Relaxed structures from a DFT study of cyclo[C(CHC)CHCHCHCH] adsorbed on Co(0001)

They can include metastable forms and reference structures, such as a clean host or a free molecule. Learned potentials proposed many of the starting structures, and made any amorphous part.

A slab (C7Co64H5, net moment 101.6 μB), relaxed in rev-vdW-DF2 with the first 32 atoms held:
76
Lattice="9.913 0 0 -4.9565 8.5849 0 0 0 22.5" pbc="T T F"
Co 0 1.431 6
Co 2.478 1.431 6
Co 4.957 1.431 6
Co 7.435 1.431 6
Co -1.239 3.577 6
Co 1.239 3.577 6
Co 3.717 3.577 6
Co 6.196 3.577 6
Co -2.478 5.723 6
Co 0 5.723 6
Co 2.478 5.723 6
Co 4.957 5.723 6
Co -3.717 7.87 6
Co -1.239 7.87 6
Co 1.239 7.87 6
Co 3.717 7.87 6
Co 1.239 0.715 8.001
Co 3.717 0.715 8.001
Co 6.196 0.715 8.001
Co 8.674 0.715 8.001
Co 0 2.862 8.001
Co 2.478 2.862 8.001
Co 4.957 2.862 8.001
Co 7.435 2.862 8.001
Co -1.239 5.008 8.001
Co 1.239 5.008 8.001
Co 3.717 5.008 8.001
Co 6.196 5.008 8.001
Co -2.478 7.154 8.001
Co 0 7.154 8.001
Co 2.478 7.154 8.001
Co 4.957 7.154 8.001
Co -0.001 1.425 10.028
Co 2.478 1.434 10.03
Co 4.957 1.432 10.028
Co 7.434 1.424 10.027
Co -1.238 3.586 10.036
Co 1.247 3.578 10.033
Co 3.723 3.589 10.039
Co 6.195 3.576 10.024
Co -0.002 5.725 10.049
Co 2.487 5.725 10.039
Co 4.961 5.724 10.033
Co -3.714 7.856 10.029
Co 3.705 7.865 10.022
Co -2.459 5.717 10.056
Co -1.23 7.855 10.052
Co 1.22 7.859 10.052
Co 7.445 2.831 11.946
Co 1.227 0.725 11.957
Co 3.718 0.734 11.96
Co 6.2 0.722 11.965
Co 8.674 0.713 11.973
Co 0.017 2.84 11.956
Co 4.955 2.841 11.958
Co 2.492 2.873 11.973
Co -1.199 4.96 12.05
Co 1.268 5.008 11.976
Co 6.222 4.966 11.999
Co -2.494 7.205 11.991
Co 2.467 7.178 11.967
Co 4.933 7.207 12.017
Co 3.689 5 12.065
Co -0.007 7.153 12.079
C 4.944 5.775 13.209
C 5.967 5.232 14.028
C -2.609 5.807 14.003
C -0.26 5.955 14.029
C -2.251 7.22 13.996
C -0.783 7.31 14.024
C -1.375 5.027 14.069
H 0.739 5.697 14.39
H -1.321 4.026 14.503
H -2.896 7.971 14.456
H -0.263 8.145 14.496
H 5.793 4.346 14.65

A slab (C7Co64H5, net moment 101.7 μB), relaxed in rev-vdW-DF2 with the first 32 atoms held:
76
Lattice="9.913 0 0 -4.9565 8.5849 0 0 0 22.5" pbc="T T F"
Co 0 1.431 6
Co 2.478 1.431 6
Co 4.957 1.431 6
Co 7.435 1.431 6
Co -1.239 3.577 6
Co 1.239 3.577 6
Co 3.717 3.577 6
Co 6.196 3.577 6
Co -2.478 5.723 6
Co 0 5.723 6
Co 2.478 5.723 6
Co 4.957 5.723 6
Co -3.717 7.87 6
Co -1.239 7.87 6
Co 1.239 7.87 6
Co 3.717 7.87 6
Co 1.239 0.715 8.001
Co 3.717 0.715 8.001
Co 6.196 0.715 8.001
Co 8.674 0.715 8.001
Co 0 2.862 8.001
Co 2.478 2.862 8.001
Co 4.957 2.862 8.001
Co 7.435 2.862 8.001
Co -1.239 5.008 8.001
Co 1.239 5.008 8.001
Co 3.717 5.008 8.001
Co 6.196 5.008 8.001
Co -2.478 7.154 8.001
Co 0 7.154 8.001
Co 2.478 7.154 8.001
Co 4.957 7.154 8.001
Co 0.004 1.427 10.025
Co 2.485 1.437 10.039
Co 4.947 1.419 10.02
Co 7.43 1.445 10.031
Co -1.245 3.578 10.045
Co 1.248 3.571 10.045
Co 3.711 3.577 10.038
Co -2.461 5.708 10.046
Co -0.011 5.709 10.049
Co 2.48 5.717 10.033
Co 4.961 5.718 10.027
Co -3.713 7.871 10.03
Co -1.242 7.864 10.037
Co 1.238 7.864 10.027
Co 3.709 7.87 10.02
Co 6.205 3.586 10.05
Co 8.674 0.713 11.949
Co 4.932 7.21 11.942
Co 1.247 0.733 11.966
Co 3.716 0.689 11.971
Co 6.197 0.683 11.951
Co 5 2.796 11.986
Co 7.423 2.835 12.04
Co 0.017 2.851 11.964
Co 1.236 5.016 11.967
Co 3.736 5.07 12.015
Co 6.178 5.101 12.016
Co -2.491 7.171 11.977
Co 0.004 7.152 11.967
Co 2.472 7.156 11.967
Co 2.461 2.848 12.084
Co -1.224 4.998 12.079
C 3.729 3.565 13.196
C 6.646 3.202 13.934
C -1.853 3.552 13.987
C 4.399 4.53 13.98
C 5.88 4.468 13.962
C -3.09 5.553 14.031
C -1.734 5.005 14.069
H 6.25 2.299 14.406
H -1.089 2.891 14.402
H -3.336 6.564 14.367
H -0.921 5.493 14.609
H 3.896 5.152 14.732

A slab (C7Co64H5, net moment 101.3 μB), relaxed in rev-vdW-DF2 with the first 32 atoms held:
76
Lattice="9.913 0 0 -4.9565 8.5849 0 0 0 22.5" pbc="T T F"
Co 0 1.431 6
Co 2.478 1.431 6
Co 4.957 1.431 6
Co 7.435 1.431 6
Co -1.239 3.577 6
Co 1.239 3.577 6
Co 3.717 3.577 6
Co 6.196 3.577 6
Co -2.478 5.723 6
Co 0 5.723 6
Co 2.478 5.723 6
Co 4.957 5.723 6
Co -3.717 7.87 6
Co -1.239 7.87 6
Co 1.239 7.87 6
Co 3.717 7.87 6
Co 1.239 0.715 8.001
Co 3.717 0.715 8.001
Co 6.196 0.715 8.001
Co 8.674 0.715 8.001
Co 0 2.862 8.001
Co 2.478 2.862 8.001
Co 4.957 2.862 8.001
Co 7.435 2.862 8.001
Co -1.239 5.008 8.001
Co 1.239 5.008 8.001
Co 3.717 5.008 8.001
Co 6.196 5.008 8.001
Co -2.478 7.154 8.001
Co 0 7.154 8.001
Co 2.478 7.154 8.001
Co 4.957 7.154 8.001
Co -0.015 1.419 10.046
Co 2.481 1.431 10.02
Co 4.977 1.422 10.022
Co -1.241 3.572 10.019
Co 1.237 3.577 10.033
Co 3.718 3.585 10.049
Co 6.2 3.575 10.038
Co -2.469 5.719 10.007
Co 0.008 5.72 10.034
Co 2.484 5.721 10.035
Co 4.954 5.72 10.045
Co -3.709 7.865 10.021
Co -1.234 7.865 10.027
Co 1.25 7.871 10.039
Co 3.717 7.886 10.04
Co 7.436 1.426 10.058
Co 3.684 0.692 11.948
Co -1.243 5.018 11.949
Co 1.246 0.707 11.957
Co 6.166 0.675 12.025
Co 4.904 2.805 11.987
Co 0.01 2.858 11.956
Co 2.45 2.855 11.965
Co 7.471 2.907 11.989
Co 1.254 5.007 11.976
Co 6.185 5.055 12.041
Co -2.482 7.143 11.966
Co -0.007 7.137 11.961
Co 2.5 7.134 11.973
Co 4.972 7.171 11.957
Co 8.681 0.715 12.097
Co 3.734 5.017 12.096
C 5.018 4.264 13.257
C 8.548 1.545 14.045
C 6.294 2.248 13.989
C 7.67 2.725 13.989
C 5.09 3.075 14.023
C 7.713 0.369 14.062
C 6.315 0.791 14.054
H -1.974 3.68 14.445
H 5.51 0.206 14.505
H -0.369 1.579 14.488
H 3.078 7.986 14.452
H 4.257 2.75 14.659
